Relaxed structures from a DFT study of interstitial H in amorphous In-Zn oxide (In:Zn = 1:3)

They can include metastable forms and reference structures, such as a clean host or a free molecule. Learned potentials proposed many of the starting structures, and made any amorphous part.

A periodic cell (HIn18O81Zn54, charge +1), relaxed in r2SCAN:
154
Lattice="12.3941 0 0 0 12.3941 0 0 0 12.3941" pbc="T T T"
Zn 8.065 9.946 0.065
Zn 6.268 0.017 0.405
Zn 9.222 0.709 0.404
Zn 10.463 7.47 0.415
O 9.998 9.338 0.441
Zn 1.338 8.32 0.471
O 8.789 2.791 0.724
Zn 8.903 4.783 0.682
O 0.706 4.709 0.85
O 7.946 11.749 0.873
Zn 1.586 11.947 0.943
O 0.66 1.396 1.15
O 6.947 5.003 1.217
O 4.76 11.402 1.201
O 12.261 11.078 1.322
O 5.707 1.726 1.352
O 7.077 8.996 1.447
In 6.524 7.051 1.549
O 12.144 7.712 1.52
O 10.089 5.897 1.638
O 3.292 4.515 1.665
Zn 3.049 6.643 1.934
In 1.518 3.1 2.044
Zn 7.14 3.08 1.999
O 2.513 8.731 2
Zn 4.04 0.802 2.07
O 10.142 0.863 2.264
Zn 10.301 2.772 2.314
In 11.313 9.538 2.26
H 7.271 12.302 2.313
In 12.198 5.759 2.448
Zn 3.667 10.239 2.362
Zn 11.977 0.296 2.486
O 2.592 11.887 2.635
O 4.863 6.69 2.773
O 11.996 3.517 2.976
Zn 4.739 4.636 2.952
Zn 8.043 9.206 3.042
O 2.882 2.023 3.194
O 7.178 0.077 3.293
O 8.864 3.585 3.349
O 1.651 6.293 3.384
O 7.873 7.187 3.372
O 9.7 10.211 3.427
Zn 9.164 12.155 3.443
In 9.174 5.619 3.625
O 6.028 3.328 3.661
Zn 1.662 8.306 3.713
O 4.662 9.824 4.009
O 12.28 9.008 4.146
Zn 6.057 11.073 4.148
O 11.134 5.757 4.342
O 12.382 0.145 4.382
Zn 2.096 0.344 4.38
Zn 6.356 1.618 4.43
Zn 4.804 7.833 4.351
Zn 3.404 3.03 4.738
Zn 11.986 3.921 4.908
O 7.438 9.847 4.861
O 4.221 4.759 4.951
Zn 0.262 10.663 5.097
Zn 8.92 3.096 5.207
Zn 11.456 7.501 5.236
O 2.972 8.01 5.186
Zn 7.711 7.296 5.345
O 1.506 3.854 5.373
In 2.337 5.858 5.38
O 9.226 12.329 5.429
Zn 6.139 4.291 5.538
O 5.886 0.114 5.572
O 8.003 5.266 5.62
In 9.46 10.072 5.608
O 2.093 11.098 5.628
Zn 3.551 9.861 5.698
O 9.597 7.928 5.816
O 3.207 1.465 5.908
O 10.689 2.804 5.889
O 7.308 2.504 5.981
O 5.922 7.62 6.012
In 11.125 0.641 6.171
O 0.547 6.877 6.304
Zn 7.611 12.221 6.446
O 11.239 10.761 6.508
Zn 6.458 9.454 6.598
O 0.619 0.806 7.13
In 1.705 2.545 7.058
O 4.892 10.477 7.116
In 4.522 0.35 7.185
O 3.102 6.166 7.361
Zn 5.004 6.607 7.462
Zn 1.834 7.846 7.486
O 8.208 9.715 7.457
Zn 1.727 11.45 7.51
O 5.972 4.848 7.607
In 8.094 5.158 7.75
Zn 7.46 1.991 7.845
Zn 11.85 6.302 7.827
Zn 9.274 8.085 7.826
Zn 10.591 3.288 7.863
O 0.27 3.866 7.998
O 10.25 5.291 8.188
O 2.404 9.498 8.195
O 10.549 1.26 8.313
O 7.627 12.345 8.343
O 5.58 1.76 8.421
Zn 11.257 10.088 8.39
O 2.981 3.124 8.647
O 8.571 3.306 8.649
O 11.041 8.153 8.555
Zn 4.311 9.53 8.701
O 3.126 12.316 8.691
In 2.109 5.123 8.922
O 8.139 6.934 8.938
Zn 12.245 0.547 8.969
O 0.994 6.891 9.046
O 5.192 7.801 9.03
O 0.394 11.113 8.984
In 4.962 3.704 9.09
Zn 8.193 10.544 9.229
Zn 9.726 0.271 9.837
Zn 0.024 3.21 9.785
O 10.059 10.728 9.795
Zn 6.515 0.602 9.863
Zn 9.659 6.094 9.961
Zn 6.902 7.962 10.096
O 3.884 5.306 10.247
Zn 12.15 7.803 10.195
In 1.817 10.237 10.192
O 0.776 1.514 10.321
In 2.85 1.164 10.363
O 1.098 4.572 10.657
O 3.783 9.493 10.696
O 7.295 9.723 10.686
O 8.197 1.066 10.8
In 8.765 3.032 10.807
O 6.192 3.441 10.799
In 4.142 7.362 10.876
O 5.125 0.372 11.126
O 10.949 3.202 11.132
O 8.519 5.076 11.177
O 11.033 6.547 11.216
O 0.398 9.221 11.369
O 10.725 0.176 11.637
Zn 6.54 5.138 11.596
O 2.367 11.779 11.573
O 6.045 6.992 11.743
Zn 11.073 10.618 11.696
O 3.268 2.627 11.773
Zn 11.873 4.878 11.76
Zn 4.242 11.033 11.784
Zn 12.002 1.563 11.943
Zn 5.143 2.383 12.045
In 2.662 4.677 12.022
O 2.702 6.88 12.329

A periodic cell (HIn18O81Zn54, charge +1), relaxed in HSE06:
154
Lattice="12.3941 0 0 0 12.3941 0 0 0 12.3941" pbc="T T T"
Zn 8.154 9.844 0.03
Zn 9.258 0.738 0.296
Zn 10.509 7.428 0.396
O 10.068 9.298 0.38
Zn 1.357 8.295 0.45
Zn 6.373 12.178 0.548
O 8.795 2.847 0.732
Zn 8.881 4.824 0.683
O 0.726 4.708 0.871
O 8.132 11.648 0.908
Zn 1.569 11.962 0.937
O 0.657 1.409 1.145
O 6.923 4.998 1.23
O 4.77 11.324 1.223
O 12.266 11.082 1.336
O 5.784 1.602 1.431
O 7.108 8.934 1.395
In 6.487 7.029 1.536
O 12.164 7.694 1.516
O 3.297 4.477 1.671
O 10.085 5.903 1.655
Zn 3.031 6.617 1.938
O 2.508 8.714 1.999
Zn 4.03 0.785 2.077
In 1.492 3.095 2.067
Zn 7.153 3.124 2.063
O 10.112 0.871 2.201
In 11.323 9.525 2.212
Zn 10.268 2.769 2.305
Zn 3.653 10.22 2.395
Zn 11.919 0.293 2.479
H 6.604 0.668 2.537
In 12.191 5.749 2.451
O 2.604 11.896 2.616
O 4.848 6.699 2.773
Zn 8.851 11.974 2.856
O 11.979 3.524 2.975
Zn 4.729 4.645 2.985
Zn 8.001 9.133 3.032
O 2.859 2.026 3.212
O 7.007 0.264 3.341
O 9.658 10.193 3.307
O 8.852 3.605 3.37
O 1.639 6.27 3.393
O 7.838 7.145 3.368
In 9.176 5.626 3.644
O 6.007 3.32 3.711
Zn 1.64 8.283 3.7
O 12.263 9.024 4.107
O 4.648 9.864 4.053
Zn 6.019 11.151 4.243
O 11.126 5.774 4.336
O -0.001 0.16 4.356
Zn 2.079 0.35 4.364
Zn 4.783 7.857 4.352
Zn 6.375 1.674 4.657
Zn 3.394 3.033 4.758
O 7.414 9.879 4.795
Zn 11.991 3.926 4.903
O 4.204 4.776 4.967
Zn 0.262 10.678 5.062
Zn 8.934 3.051 5.2
Zn 11.447 7.529 5.224
O 2.954 8.006 5.178
Zn 7.702 7.316 5.34
O 1.509 3.858 5.393
In 2.325 5.864 5.392
O 9.207 12.336 5.386
In 9.461 10.156 5.471
Zn 6.135 4.355 5.559
O 7.992 5.327 5.642
O 2.083 11.108 5.621
Zn 3.522 9.853 5.731
O 5.967 0.11 5.752
O 9.584 8.013 5.756
O 10.701 2.801 5.874
O 3.249 1.48 5.954
O 5.909 7.632 6.013
In 11.101 0.633 6.109
O 7.329 2.626 6.081
O 0.533 6.884 6.291
O 11.231 10.763 6.453
Zn 6.442 9.468 6.561
Zn 7.728 12.134 6.564
O 0.605 0.823 7.088
In 1.708 2.544 7.064
O 4.874 10.461 7.144
In 4.529 0.354 7.25
O 3.089 6.161 7.369
O 8.198 9.802 7.386
Zn 4.998 6.599 7.474
Zn 1.814 7.824 7.509
Zn 1.721 11.473 7.496
O 5.967 4.849 7.66
In 8.092 5.148 7.75
Zn 10.594 3.283 7.843
Zn 11.854 6.275 7.815
Zn 9.275 8.138 7.753
Zn 7.462 1.998 7.9
O 0.29 3.872 8.006
O 10.247 5.276 8.164
O 2.388 9.488 8.197
O 10.555 1.274 8.275
Zn 11.268 10.099 8.33
O 7.739 12.389 8.448
O 5.596 1.725 8.506
O 11.039 8.161 8.515
O 2.996 3.118 8.648
O 8.572 3.329 8.69
Zn 4.292 9.499 8.713
O 3.12 12.321 8.721
Zn 12.237 0.55 8.925
In 2.131 5.109 8.938
O 8.162 6.959 8.876
O 0.978 6.842 9.046
O 0.402 11.118 8.966
In 4.973 3.678 9.135
O 5.173 7.778 9.055
Zn 8.222 10.487 9.223
O 10.077 10.726 9.749
Zn 9.709 0.277 9.774
Zn 0.029 3.227 9.787
Zn 6.593 0.59 9.935
Zn 9.662 6.107 9.928
Zn 6.898 7.909 10.086
Zn 12.143 7.815 10.159
In 1.827 10.263 10.178
In 2.8 1.19 10.35
O 0.761 1.518 10.287
O 3.898 5.285 10.263
O 1.165 4.525 10.683
O 3.761 9.475 10.71
O 7.344 9.659 10.673
In 8.803 3.083 10.823
O 6.196 3.399 10.836
O 8.274 1.116 10.863
In 4.138 7.348 10.892
O 10.967 3.228 11.136
O 5.304 0.26 11.249
O 8.508 5.118 11.173
O 11.055 6.529 11.18
O 0.437 9.211 11.336
O 10.777 0.16 11.564
Zn 6.524 5.101 11.613
Zn 11.083 10.609 11.621
O 2.383 11.8 11.561
O 6.026 6.959 11.742
O 3.372 2.574 11.75
Zn 11.933 4.889 11.755
Zn 4.242 11.031 11.788
Zn 12.012 1.562 11.926
In 2.722 4.622 12.036
Zn 5.24 2.2 12.054
O 2.718 6.841 12.332

A periodic cell (HIn18O81Zn54, charge -1), relaxed in r2SCAN:
154
Lattice="12.3941 0 0 0 12.3941 0 0 0 12.3941" pbc="T T T"
Zn 8.082 9.939 0.042
Zn 9.223 0.859 0.294
Zn 10.236 7.493 0.308
O 10.043 9.435 0.36
Zn 1.232 8.235 0.494
O 8.665 2.861 0.638
Zn 8.78 5.05 0.607
H 8.703 6.963 0.58
O 0.73 4.71 0.863
O 8.214 11.707 0.893
Zn 1.573 11.96 0.965
O 0.694 1.417 1.15
O 6.822 4.977 1.244
O 4.786 11.364 1.209
Zn 6.477 12.266 1.347
O 5.671 1.703 1.394
O 12.26 11.137 1.395
In 6.617 7.084 1.51
O 11.924 7.6 1.473
O 7.025 9.086 1.466
O 3.304 4.566 1.692
O 10.203 5.077 1.844
Zn 3.048 6.656 1.943
Zn 7.137 3.054 2.019
O 2.43 8.745 1.995
Zn 4.004 0.85 2.081
In 1.554 3.113 2.063
O 10.153 1.027 2.195
Zn 10.275 2.987 2.19
In 11.295 9.536 2.179
Zn 3.646 10.235 2.357
Zn 11.926 0.391 2.507
In 12.162 5.681 2.5
O 2.622 11.911 2.644
O 4.899 6.765 2.728
Zn 4.808 4.703 2.92
Zn 8.914 12.091 2.853
Zn 8.086 9.163 3.006
O 12.113 3.458 3.067
O 2.889 2.044 3.243
O 7.044 0.12 3.294
O 8.031 7.116 3.295
O 9.685 10.283 3.337
O 8.748 3.33 3.44
O 1.616 6.318 3.384
O 5.941 3.297 3.696
Zn 1.633 8.312 3.73
In 9.129 5.36 3.766
O 4.656 9.859 4.014
O 12.238 9.02 4.092
Zn 6.076 11.099 4.177
Zn 4.807 7.861 4.328
O 0.035 0.168 4.379
Zn 2.115 0.379 4.395
O 11.103 5.718 4.428
Zn 6.392 1.576 4.457
Zn 3.494 3.073 4.747
O 7.445 9.788 4.809
O 4.238 4.843 4.938
Zn 12.02 3.889 4.957
Zn 0.268 10.673 5.023
Zn 9.011 2.343 5.058
Zn 7.719 7.394 5.243
Zn 11.415 7.509 5.206
O 2.97 8.025 5.169
O 9.218 0.151 5.409
O 1.552 3.881 5.425
In 2.345 5.878 5.379
Zn 6.201 4.282 5.495
In 9.45 10.203 5.488
O 7.917 5.413 5.609
O 2.079 11.087 5.627
O 5.933 0.079 5.695
Zn 3.556 9.872 5.697
O 9.603 8.054 5.778
O 3.251 1.494 5.915
O 10.728 2.748 5.891
O 7.329 2.544 5.989
O 5.915 7.661 5.99
In 11.201 0.629 6.178
O 0.54 6.937 6.281
O 11.226 10.793 6.457
Zn 7.676 12.216 6.529
Zn 6.452 9.479 6.58
In 1.739 2.547 7.075
O 4.871 10.45 7.134
In 4.531 0.36 7.223
O 0.671 0.796 7.158
O 3.096 6.196 7.372
Zn 5.016 6.616 7.434
O 8.203 9.854 7.394
Zn 1.825 7.86 7.494
Zn 1.733 11.427 7.522
O 5.976 4.861 7.616
In 8.105 5.162 7.695
Zn 7.433 2.035 7.842
Zn 10.583 3.29 7.83
Zn 11.828 6.344 7.791
Zn 9.252 8.175 7.753
O 0.275 3.86 7.999
O 10.252 5.304 8.14
O 2.392 9.494 8.24
O 10.595 1.272 8.303
O 7.654 0.001 8.424
O 5.581 1.794 8.424
Zn 11.25 10.117 8.355
O 11.013 8.187 8.537
O 8.586 3.323 8.639
O 2.988 3.154 8.666
Zn 4.31 9.527 8.726
O 3.098 12.326 8.673
O 8.148 6.985 8.849
In 2.096 5.139 8.929
Zn 12.272 0.555 9.004
O 0.956 6.894 9.028
O 5.181 7.788 9.035
O 0.388 11.105 9.011
In 4.964 3.728 9.101
Zn 8.161 10.555 9.232
O 10.038 10.767 9.742
Zn 9.684 0.321 9.763
Zn 0.002 3.241 9.795
Zn 6.509 0.663 9.937
Zn 9.637 6.117 9.911
Zn 6.902 7.907 10.089
Zn 12.124 7.819 10.186
In 1.832 10.252 10.242
O 0.808 1.555 10.324
O 3.874 5.329 10.264
In 2.878 1.171 10.384
O 1.09 4.6 10.668
O 3.827 9.539 10.716
O 7.314 9.674 10.674
O 8.209 1.101 10.803
In 8.733 3.09 10.82
O 6.151 3.404 10.816
In 4.123 7.393 10.895
O 4.948 0.46 10.969
O 10.94 3.235 11.139
O 8.416 5.123 11.075
O 11.011 6.543 11.184
O 0.405 9.202 11.376
O 10.756 0.24 11.552
Zn 6.432 5.1 11.623
Zn 11.011 10.698 11.614
O 2.375 11.78 11.608
O 6.02 6.986 11.735
O 3.27 2.635 11.839
Zn 11.863 4.899 11.804
Zn 4.349 11.147 11.765
Zn 12.034 1.597 11.954
Zn 5.166 2.216 12.035
In 2.665 4.667 12.037
O 2.669 6.889 12.334

A periodic cell (HIn18O81Zn54, charge -1), relaxed in HSE06:
154
Lattice="12.3941 0 0 0 12.3941 0 0 0 12.3941" pbc="T T T"
Zn 8.066 9.925 0.054
Zn 9.211 0.861 0.29
Zn 10.255 7.498 0.312
O 10.051 9.443 0.362
Zn 1.247 8.227 0.498
O 8.679 2.869 0.639
Zn 8.78 5.048 0.61
H 8.703 6.97 0.574
O 0.732 4.718 0.865
O 8.193 11.71 0.878
Zn 1.577 11.957 0.985
O 0.698 1.42 1.15
O 6.829 4.98 1.234
O 4.8 11.322 1.194
O 5.657 1.707 1.391
Zn 6.456 12.266 1.356
In 6.609 7.068 1.511
O 11.927 7.611 1.487
O 7.041 9.052 1.477
O 12.282 11.14 1.453
O 3.301 4.549 1.676
O 10.205 5.095 1.848
Zn 3.051 6.645 1.942
Zn 7.134 3.068 2.02
O 2.437 8.746 1.998
Zn 4.003 0.888 2.101
In 1.54 3.12 2.052
O 10.142 1.023 2.197
Zn 10.26 2.989 2.186
In 11.3 9.543 2.176
Zn 3.661 10.236 2.364
Zn 11.918 0.404 2.517
In 12.159 5.683 2.495
O 2.661 11.934 2.647
O 4.902 6.758 2.727
Zn 8.902 12.069 2.823
Zn 4.784 4.695 2.934
Zn 8.098 9.125 3.021
O 12.112 3.469 3.054
O 2.861 2.071 3.244
O 7.037 0.117 3.296
O 8.025 7.09 3.303
O 9.684 10.269 3.333
O 8.75 3.345 3.449
O 1.612 6.305 3.384
O 5.94 3.295 3.698
Zn 1.628 8.301 3.72
In 9.139 5.361 3.765
O 4.659 9.858 4.024
O 12.24 9.027 4.083
Zn 6.083 11.097 4.2
Zn 4.8 7.86 4.329
O 0.032 0.178 4.39
Zn 2.107 0.376 4.401
O 11.1 5.725 4.415
Zn 6.401 1.572 4.466
Zn 3.444 3.083 4.765
O 7.452 9.788 4.809
Zn 12.021 3.889 4.944
O 4.223 4.841 4.937
Zn 0.26 10.679 5.023
Zn 9.021 2.347 5.062
Zn 7.724 7.375 5.249
Zn 11.415 7.518 5.189
O 2.965 8.022 5.164
O 9.224 0.138 5.434
In 2.339 5.884 5.381
O 1.543 3.892 5.451
Zn 6.212 4.275 5.489
In 9.446 10.208 5.482
O 7.932 5.402 5.62
O 2.07 11.081 5.634
O 5.933 0.08 5.714
Zn 3.552 9.876 5.695
O 9.601 8.065 5.774
O 3.24 1.495 5.925
O 10.74 2.736 5.883
O 7.338 2.532 5.988
O 5.921 7.652 5.987
In 11.202 0.626 6.185
O 0.534 6.939 6.271
O 11.216 10.793 6.45
Zn 7.679 12.212 6.549
Zn 6.445 9.47 6.575
In 1.726 2.547 7.084
O 4.867 10.446 7.138
In 4.53 0.378 7.222
O 0.669 0.798 7.155
O 3.092 6.209 7.364
Zn 5.019 6.609 7.438
O 8.198 9.862 7.386
Zn 1.821 7.857 7.49
Zn 1.742 11.432 7.532
O 5.985 4.857 7.627
In 8.108 5.162 7.699
Zn 9.255 8.178 7.748
Zn 7.427 2.06 7.85
Zn 10.602 3.296 7.819
Zn 11.826 6.351 7.783
O 0.258 3.835 8.012
O 10.245 5.317 8.129
O 10.61 1.271 8.302
O 2.381 9.492 8.251
Zn 11.255 10.127 8.348
O 7.657 0.019 8.441
O 5.576 1.804 8.421
O 11.012 8.201 8.538
O 2.991 3.215 8.611
O 8.599 3.336 8.641
Zn 4.297 9.515 8.722
O 3.106 12.355 8.665
O 8.149 6.983 8.84
In 2.106 5.155 8.927
Zn 12.282 0.551 8.999
O 0.948 6.88 9.011
O 5.177 7.784 9.04
O 0.395 11.101 9.023
In 4.951 3.733 9.096
Zn 8.152 10.558 9.225
Zn 9.66 0.338 9.74
O 10.028 10.785 9.723
Zn 0.057 3.232 9.818
Zn 6.504 0.701 9.944
Zn 9.638 6.115 9.904
Zn 6.899 7.903 10.088
Zn 12.125 7.805 10.178
In 1.825 10.231 10.249
O 0.827 1.535 10.325
O 3.867 5.342 10.26
In 2.882 1.124 10.415
O 1.109 4.619 10.668
O 3.813 9.519 10.714
O 7.325 9.667 10.67
O 8.211 1.141 10.799
In 8.789 3.099 10.819
O 6.113 3.413 10.804
In 4.133 7.388 10.902
O 4.946 0.448 10.973
O 10.963 3.235 11.138
O 8.427 5.109 11.07
O 11.008 6.542 11.181
O 0.43 9.169 11.368
O 10.742 0.244 11.547
Zn 6.449 5.093 11.617
Zn 10.94 10.703 11.574
O 2.371 11.754 11.614
O 6.018 6.979 11.735
O 3.26 2.637 11.805
Zn 11.877 4.905 11.797
Zn 4.351 11.124 11.761
Zn 12.043 1.573 11.946
Zn 5.15 2.22 12.028
In 2.674 4.669 12.03
O 2.691 6.882 12.337

A periodic cell (HIn18O81Zn54, charge -1), relaxed in r2SCAN:
154
Lattice="12.3941 0 0 0 12.3941 0 0 0 12.3941" pbc="T T T"
O 11.028 3.285 0.237
Zn 9.204 0.83 0.357
Zn 10.45 7.379 0.382
O 10.025 9.261 0.383
O 8.312 2.657 0.495
Zn 9.359 4.365 0.498
Zn 1.346 8.281 0.455
O 8.239 11.649 0.91
Zn 1.571 11.935 0.943
O 0.927 4.868 0.952
O 0.732 1.373 1.238
O 4.797 11.325 1.178
O 12.208 11.076 1.272
Zn 6.502 12.236 1.332
O 5.605 1.64 1.393
O 6.636 5.003 1.373
O 7.073 9.047 1.401
In 6.521 7.105 1.55
O 12.134 7.671 1.503
O 10.063 5.817 1.575
O 3.402 4.532 1.689
In 1.625 3.129 2.032
Zn 7.085 3.061 1.958
Zn 3.047 6.615 1.962
O 2.476 8.743 2.001
Zn 3.977 0.792 2.08
O 10.156 0.951 2.233
Zn 10.648 2.812 2.213
In 11.305 9.498 2.214
Zn 3.677 10.214 2.343
Zn 11.938 0.272 2.489
In 12.224 5.762 2.51
O 2.596 11.863 2.629
Zn 4.944 4.718 2.838
O 4.853 6.816 2.787
Zn 8.042 9.237 2.995
O 12.208 3.586 3.092
Zn 8.947 12.097 3.066
O 9.025 3.516 3.2
O 7.039 0.089 3.274
O 2.886 2.006 3.251
O 7.915 7.213 3.307
O 1.674 6.334 3.429
O 9.702 10.213 3.364
In 9.138 5.563 3.52
O 6.084 3.311 3.655
Zn 1.671 8.327 3.732
O 4.63 9.862 4.034
O 12.268 9.01 4.126
Zn 6.035 11.1 4.169
O 11.082 5.761 4.338
O 0 0.139 4.372
Zn 2.087 0.383 4.375
Zn 6.406 1.574 4.387
Zn 4.799 7.886 4.385
Zn 3.461 3.077 4.724
O 7.429 9.829 4.839
O 4.279 4.803 4.898
Zn 9.019 2.944 5.029
Zn 12.019 3.961 5.005
Zn 0.257 10.659 5.077
Zn 11.441 7.492 5.249
O 2.961 8.047 5.229
Zn 7.729 7.349 5.277
O 9.227 12.325 5.298
O 1.568 3.891 5.398
In 2.389 5.876 5.394
Zn 6.176 4.3 5.46
O 7.965 5.32 5.521
In 9.467 10.109 5.541
O 5.836 0.132 5.617
O 2.071 11.136 5.639
Zn 3.529 9.895 5.732
O 9.604 7.963 5.786
O 3.207 1.522 5.928
O 7.405 2.5 5.903
O 10.707 2.821 5.956
O 5.944 7.645 6.012
In 11.102 0.63 6.127
O 0.54 6.858 6.296
Zn 7.631 12.22 6.32
O 11.24 10.765 6.497
Zn 6.472 9.478 6.617
O 0.572 0.892 7.15
In 1.733 2.59 7.075
O 4.877 10.459 7.132
In 4.488 0.362 7.196
O 3.12 6.173 7.383
Zn 5.014 6.63 7.446
O 8.243 9.682 7.431
Zn 1.781 7.841 7.509
Zn 1.66 11.498 7.507
O 5.958 4.861 7.566
In 8.079 5.167 7.635
Zn 7.411 1.908 7.734
Zn 11.918 6.097 7.803
Zn 9.311 8.055 7.807
Zn 10.4 3.162 8.007
O 0.436 4.065 7.983
O 10.204 5.231 8.104
O 10.437 1.127 8.22
O 2.365 9.496 8.209
O 7.473 12.26 8.228
O 5.569 1.805 8.375
Zn 11.252 10.096 8.398
O 11.066 8.162 8.53
O 8.379 3.301 8.617
O 3.046 12.349 8.648
O 2.982 3.076 8.745
Zn 4.284 9.532 8.712
O 8.173 6.883 8.922
Zn 12.188 0.606 8.982
In 2.134 5.133 8.969
O 5.207 7.809 9.028
O 0.366 11.164 9.004
In 4.958 3.725 9.056
O 0.977 6.861 9.058
Zn 8.197 10.558 9.172
Zn 12.333 3.336 9.744
Zn 9.717 0.268 9.844
Zn 6.381 0.445 9.779
O 10.047 10.722 9.819
H 10.73 3.281 9.89
Zn 9.651 5.919 9.941
Zn 6.948 7.929 10.061
O 3.9 5.329 10.249
Zn 12.098 7.769 10.178
In 1.807 10.253 10.199
In 2.779 1.222 10.341
O 0.678 1.628 10.331
O 7.309 9.707 10.629
O 8.079 0.917 10.661
In 8.128 2.945 10.723
O 1.099 4.527 10.72
O 3.808 9.548 10.695
O 4.88 0.466 10.905
O 6.038 3.461 10.868
In 4.19 7.408 10.889
O 8.495 4.957 11.205
O 11.038 6.426 11.185
O 0.421 9.168 11.347
O 10.729 0.27 11.596
O 2.326 11.8 11.566
O 6.096 7.005 11.73
Zn 11.029 10.676 11.723
Zn 4.298 11.168 11.743
Zn 6.542 5.119 11.797
O 3.195 2.606 11.879
Zn 11.992 4.859 11.932
Zn 12.021 1.637 12.049
Zn 5.076 2.141 12.04
In 2.75 4.682 12.042
O 2.77 6.897 12.333
Zn 8.106 9.936 12.378

A periodic cell (HIn18O81Zn54, charge -1), relaxed in HSE06:
154
Lattice="12.3941 0 0 0 12.3941 0 0 0 12.3941" pbc="T T T"
O 11.027 3.306 0.243
Zn 9.18 0.852 0.367
Zn 10.478 7.394 0.374
O 10.034 9.274 0.389
O 8.305 2.682 0.491
Zn 9.361 4.385 0.479
Zn 1.368 8.258 0.459
O 8.228 11.655 0.902
Zn 1.556 11.938 0.935
O 0.932 4.873 0.96
O 0.732 1.385 1.235
O 4.8 11.301 1.169
O 12.192 11.088 1.275
Zn 6.487 12.227 1.346
O 5.592 1.636 1.383
O 6.624 5.013 1.366
O 7.095 9.014 1.413
O 12.138 7.68 1.518
O 10.071 5.83 1.566
In 6.507 7.097 1.555
O 3.396 4.505 1.679
Zn 7.065 3.073 1.948
In 1.612 3.136 2.035
Zn 3.051 6.597 1.965
O 2.484 8.737 2.005
Zn 3.967 0.807 2.08
O 10.145 0.961 2.242
Zn 10.637 2.824 2.213
In 11.315 9.506 2.212
Zn 3.679 10.216 2.35
Zn 11.928 0.287 2.487
In 12.232 5.768 2.507
O 2.6 11.872 2.613
Zn 4.93 4.712 2.845
O 4.855 6.81 2.789
Zn 8.058 9.204 3.012
O 12.209 3.597 3.085
Zn 8.943 12.084 3.058
O 2.863 2.012 3.248
O 9.031 3.546 3.207
O 7.035 0.078 3.279
O 7.907 7.185 3.317
O 1.677 6.32 3.434
O 9.71 10.2 3.364
In 9.159 5.576 3.497
O 6.078 3.301 3.657
Zn 1.673 8.313 3.73
O 4.628 9.862 4.042
O 12.276 9.02 4.118
Zn 6.041 11.095 4.199
O 11.083 5.774 4.316
O 12.385 0.144 4.372
Zn 2.075 0.375 4.367
Zn 6.431 1.566 4.395
Zn 4.795 7.886 4.39
Zn 3.437 3.076 4.726
O 7.437 9.826 4.842
O 4.274 4.796 4.898
Zn 9.013 3 5.045
Zn 12.023 3.954 4.995
Zn 0.247 10.668 5.082
Zn 11.445 7.499 5.237
O 2.96 8.039 5.232
Zn 7.739 7.321 5.285
O 9.235 12.309 5.313
O 1.567 3.894 5.415
In 2.389 5.872 5.398
Zn 6.178 4.291 5.46
O 7.979 5.299 5.543
In 9.468 10.109 5.541
O 5.846 0.13 5.636
O 2.065 11.132 5.641
Zn 3.526 9.894 5.735
O 9.606 7.971 5.782
O 3.21 1.524 5.933
O 7.41 2.493 5.905
O 10.709 2.818 5.947
O 5.952 7.63 6.012
In 11.098 0.634 6.128
O 0.536 6.845 6.283
Zn 7.641 12.209 6.338
O 11.232 10.772 6.496
Zn 6.475 9.459 6.617
O 0.57 0.898 7.138
In 1.736 2.583 7.076
O 4.88 10.45 7.135
In 4.491 0.377 7.19
O 3.115 6.164 7.379
Zn 5.013 6.618 7.45
O 8.248 9.687 7.428
Zn 1.774 7.823 7.511
Zn 1.67 11.501 7.512
O 5.96 4.851 7.585
In 8.074 5.163 7.648
Zn 7.402 1.925 7.742
Zn 11.941 6.038 7.783
Zn 9.327 8.056 7.803
Zn 10.406 3.169 8.004
O 0.44 4.048 7.985
O 10.2 5.234 8.094
O 10.458 1.14 8.222
O 2.357 9.483 8.217
O 7.49 12.279 8.24
O 5.562 1.808 8.376
Zn 11.25 10.124 8.409
O 11.064 8.2 8.543
O 8.382 3.311 8.623
O 3.054 12.377 8.63
O 2.987 3.1 8.715
Zn 4.273 9.518 8.709
O 8.176 6.881 8.907
Zn 12.203 0.604 8.974
In 2.142 5.125 8.969
O 0.961 6.824 9.034
O 5.199 7.799 9.034
O 0.384 11.165 9.012
In 4.95 3.722 9.059
Zn 8.207 10.556 9.172
Zn 9.697 0.311 9.837
Zn 6.378 0.459 9.779
Zn 12.364 3.328 9.75
O 10.045 10.77 9.825
H 10.744 3.296 9.908
Zn 9.658 5.914 9.931
Zn 6.943 7.921 10.056
O 3.896 5.329 10.247
Zn 12.102 7.754 10.159
In 1.803 10.23 10.203
In 2.777 1.194 10.347
O 0.689 1.618 10.333
O 7.327 9.692 10.624
O 8.063 0.953 10.661
In 8.114 2.966 10.723
O 1.112 4.535 10.726
O 3.8 9.528 10.694
O 4.872 0.45 10.899
O 6.033 3.469 10.859
In 4.194 7.4 10.892
O 8.488 4.964 11.193
O 11.035 6.427 11.181
O 0.479 9.108 11.334
O 10.703 0.313 11.601
O 2.321 11.783 11.557
O 6.087 7.008 11.733
Zn 10.948 10.733 11.743
Zn 4.291 11.153 11.74
O 3.204 2.608 11.835
Zn 6.539 5.125 11.796
Zn 12.003 4.872 11.934
Zn 5.074 2.129 12.023
In 2.754 4.673 12.038
Zn 12.013 1.655 12.05
O 2.8 6.875 12.34
Zn 8.089 9.928 12.389
